Relaxed structures: Rh(111) on ZnTiO3(10−14) (ilmenite structure)

The metal film is strained to fit the substrate, and the learned potential PET-MAD placed it. DFT then relaxed the substrate's upper half and the film's two nearest planes, with the rest of the film rigid.

The interface (48 O, 48 Rh, 16 Ti and 16 Zn atoms), relaxed in r2SCAN+rVV10:
128
Lattice="-2.8452 4.1839 0 -12.3048 -8.3677 0 0 0 29.6948" pbc="T T F"
O -12.955 -4.591 5.5
O -6.802 -0.407 5.5
O -10.509 -6.246 6.19
O -4.356 -2.062 6.19
O -9.512 -1.215 6.198
O -3.359 2.969 6.198
Ti -14.453 -4.013 6.454
Ti -8.301 0.171 6.454
Zn -11.468 -1.832 6.655
Zn -5.315 2.352 6.655
Ti -11.852 -5.19 6.8
Ti -5.7 -1.007 6.8
O -12.923 -6.884 7.012
Zn -8.736 -2.823 7.048
O -6.77 -2.7 7.012
Zn -2.583 1.361 7.048
O -10.775 -3.585 7.207
O -4.623 0.599 7.207
O -13.549 -4.4 7.992
O -7.396 -0.216 7.992
O -8.632 -4.707 8.17
O -2.479 -0.523 8.17
O -11.32 -5.554 8.869
O -5.168 -1.37 8.869
O -9.208 -2.211 8.982
O -3.055 1.973 8.982
Ti -10.333 -4.007 9.166
Ti -4.18 0.177 9.166
Zn -13.379 -6.072 9.307
Zn -7.227 -1.888 9.307
Zn -13.509 -3.128 9.562
Zn -7.356 1.056 9.562
Ti -10.485 -1.034 9.673
Ti -4.332 3.15 9.673
O -11.561 -2.799 9.889
O -5.409 1.385 9.889
O -6.612 -3.672 9.955
O -0.46 0.512 9.955
O -9.285 -4.438 10.688
O -3.132 -0.254 10.688
O -13.4 -4.855 10.923
O -7.249 -0.68 10.948
O -9.912 -1.46 11.614
O -3.742 2.717 11.594
O -11.152 -6.507 11.665
O -4.99 -2.353 11.679
Ti -12.181 -8.283 11.932
Zn -9.204 -6.221 11.926
Zn -5.865 2.085 11.895
Ti -8.878 0.075 11.951
Zn -9.235 -3.201 12.284
Zn -3.045 0.977 12.28
Ti -12.453 -5.408 12.437
Ti -6.274 -1.235 12.452
O -7.295 -2.938 12.623
O -1.129 1.258 12.628
O -11.43 -3.787 12.694
O -5.217 0.347 12.701
O -9.202 -4.934 13.481
O -14.05 -4.526 13.452
O -2.923 -0.876 13.459
O -7.899 -0.386 13.511
O -3.393 1.653 14.345
O -11.918 -5.753 14.428
O -9.76 -2.374 14.381
O -5.682 -1.611 14.391
Ti -4.562 -0.096 14.521
Ti -10.914 -4.118 14.552
Ti -4.758 2.815 14.907
Ti -8.223 -5.353 14.955
Zn -11.247 -7.557 15.13
Zn -5.129 -3.36 15.142
Zn -7.916 -1.957 15.152
Zn -1.58 2.1 15.223
O -7.266 -3.832 15.443
O -12.083 -2.914 15.378
O -0.914 0.098 15.507
O -5.657 1.089 15.454
O -9.8 -4.647 15.901
O -3.474 -0.696 15.86
Rh -13.438 -4.687 17.509
Rh -3.755 3.538 17.538
Rh -7.66 -3.853 17.579
Rh -12.049 -2.356 17.572
Rh -9.134 -1.789 17.645
Rh -6.468 -1.454 17.618
Rh -5.234 0.98 17.57
Rh -11.836 -6.641 17.705
Rh -10.41 -4.273 17.748
Rh -7.866 0.637 17.684
Rh -2.397 1.381 17.697
Rh -3.691 -1.039 17.765
Rh -13.353 -6.153 19.819
Rh -10.521 -5.813 19.835
Rh -14.752 -4.048 19.817
Rh -11.999 -3.761 19.77
Rh -9.17 -3.335 19.803
Rh -6.463 -2.999 19.82
Rh -10.677 -1.303 19.753
Rh -7.899 -0.919 19.83
Rh -5.152 -0.532 19.812
Rh -2.366 -0.175 19.824
Rh -6.572 1.559 19.813
Rh -3.837 1.897 19.756
Rh -12.04 -5.261 21.951
Rh -9.278 -4.912 21.951
Rh -13.462 -3.169 21.951
Rh -10.7 -2.82 21.951
Rh -7.938 -2.472 21.951
Rh -5.176 -2.123 21.951
Rh -9.361 -0.38 21.951
Rh -6.599 -0.031 21.951
Rh -3.836 0.318 21.951
Rh -1.074 0.666 21.951
Rh -5.259 2.41 21.951
Rh -2.497 2.758 21.951
Rh -12.012 -6.772 24.139
Rh -13.435 -4.68 24.139
Rh -10.673 -4.331 24.139
Rh -7.91 -3.982 24.139
Rh -12.095 -2.239 24.139
Rh -9.333 -1.891 24.139
Rh -6.571 -1.542 24.139
Rh -3.809 -1.193 24.139
Rh -7.994 0.55 24.139
Rh -5.231 0.899 24.139
Rh -2.469 1.247 24.139
Rh -3.892 3.339 24.139

The substrate's slab alone (48 O, 16 Ti and 16 Zn atoms), relaxed in r2SCAN+rVV10:
80
Lattice="-2.8452 4.1839 0 -12.3048 -8.3677 0 0 0 29.6948" pbc="T T F"
O -12.955 -4.591 5.5
O -6.802 -0.407 5.5
O -10.509 -6.246 6.19
O -4.356 -2.062 6.19
O -9.512 -1.215 6.198
O -3.359 2.969 6.198
Ti -14.453 -4.013 6.454
Ti -8.301 0.171 6.454
Zn -11.468 -1.832 6.655
Zn -5.315 2.352 6.655
Ti -11.852 -5.19 6.8
Ti -5.7 -1.007 6.8
O -12.923 -6.884 7.012
Zn -8.736 -2.823 7.048
O -6.77 -2.7 7.012
Zn -2.583 1.361 7.048
O -10.775 -3.585 7.207
O -4.623 0.599 7.207
O -13.549 -4.4 7.992
O -7.396 -0.216 7.992
O -8.632 -4.707 8.17
O -2.479 -0.523 8.17
O -11.32 -5.554 8.869
O -5.168 -1.37 8.869
O -9.208 -2.211 8.982
O -3.055 1.973 8.982
Ti -10.333 -4.007 9.166
Ti -4.18 0.177 9.166
Zn -13.379 -6.072 9.307
Zn -7.227 -1.888 9.307
Zn -13.509 -3.128 9.562
Zn -7.356 1.056 9.562
Ti -10.485 -1.034 9.673
Ti -4.332 3.15 9.673
O -11.561 -2.799 9.889
O -5.409 1.385 9.889
O -6.612 -3.672 9.955
O -0.46 0.512 9.955
O -9.285 -4.438 10.688
O -3.132 -0.254 10.688
O -13.393 -4.826 10.913
O -7.241 -0.642 10.913
O -9.921 -1.447 11.619
O -3.769 2.737 11.619
O -11.132 -6.493 11.696
O -4.98 -2.309 11.696
Ti -12.204 -8.265 11.91
Ti -6.052 -4.082 11.91
Zn -9.183 -6.172 12.02
Zn -3.03 -1.988 12.02
Zn -9.31 -3.233 12.266
Zn -3.158 0.951 12.266
Ti -12.353 -5.287 12.426
Ti -6.2 -1.104 12.426
O -7.332 -2.9 12.594
O -1.18 1.284 12.594
O -11.364 -3.738 12.718
O -5.212 0.445 12.718
O -14.065 -4.59 13.418
O -7.912 -0.406 13.418
O -9.14 -4.896 13.589
O -2.987 -0.712 13.589
O -11.916 -5.71 14.378
O -5.763 -1.526 14.378
Zn -7.805 -2.289 14.531
Zn -1.652 1.895 14.531
O -9.769 -2.41 14.579
O -3.616 1.774 14.579
Ti -10.838 -4.102 14.785
Ti -4.685 0.082 14.785
Zn -11.226 -7.464 14.933
Zn -5.073 -3.28 14.933
Ti -8.237 -5.281 15.129
Ti -2.085 -1.097 15.129
O -7.028 -3.894 15.386
O -12.184 -3.05 15.395
O -0.875 0.29 15.386
O -6.032 1.133 15.395
O -9.736 -4.705 16.084
O -3.583 -0.521 16.084

The strained film alone (48 Rh atoms), relaxed in r2SCAN+rVV10:
48
Lattice="-2.8452 4.1839 0 -12.3048 -8.3677 0 0 0 29.6948" pbc="T T F"
Rh -12.02 -7.023 18.192
Rh -13.443 -4.931 18.192
Rh -10.681 -4.583 18.192
Rh -7.919 -4.234 18.192
Rh -12.103 -2.491 18.192
Rh -9.341 -2.142 18.192
Rh -6.579 -1.794 18.192
Rh -3.817 -1.445 18.192
Rh -8.002 0.298 18.192
Rh -5.24 0.647 18.192
Rh -2.478 0.996 18.192
Rh -3.9 3.088 18.192
Rh -13.493 -6.493 20.343
Rh -10.731 -6.144 20.343
Rh -14.915 -4.401 20.343
Rh -12.153 -4.052 20.343
Rh -9.391 -3.704 20.343
Rh -6.629 -3.355 20.343
Rh -10.814 -1.612 20.343
Rh -8.052 -1.263 20.343
Rh -5.29 -0.915 20.343
Rh -2.528 -0.566 20.343
Rh -6.712 1.177 20.343
Rh -3.95 1.526 20.343
Rh -12.185 -5.604 22.483
Rh -9.423 -5.255 22.483
Rh -13.608 -3.512 22.483
Rh -10.846 -3.163 22.483
Rh -8.084 -2.815 22.483
Rh -5.322 -2.466 22.483
Rh -9.506 -0.723 22.483
Rh -6.744 -0.374 22.483
Rh -3.982 -0.025 22.483
Rh -1.22 0.323 22.483
Rh -5.405 2.067 22.483
Rh -2.643 2.415 22.483
Rh -12.158 -7.115 24.67
Rh -13.58 -5.023 24.67
Rh -10.818 -4.674 24.67
Rh -8.056 -4.325 24.67
Rh -12.241 -2.582 24.67
Rh -9.479 -2.233 24.67
Rh -6.717 -1.885 24.67
Rh -3.955 -1.536 24.67
Rh -8.139 0.207 24.67
Rh -5.377 0.556 24.67
Rh -2.615 0.904 24.67
Rh -4.038 2.996 24.67
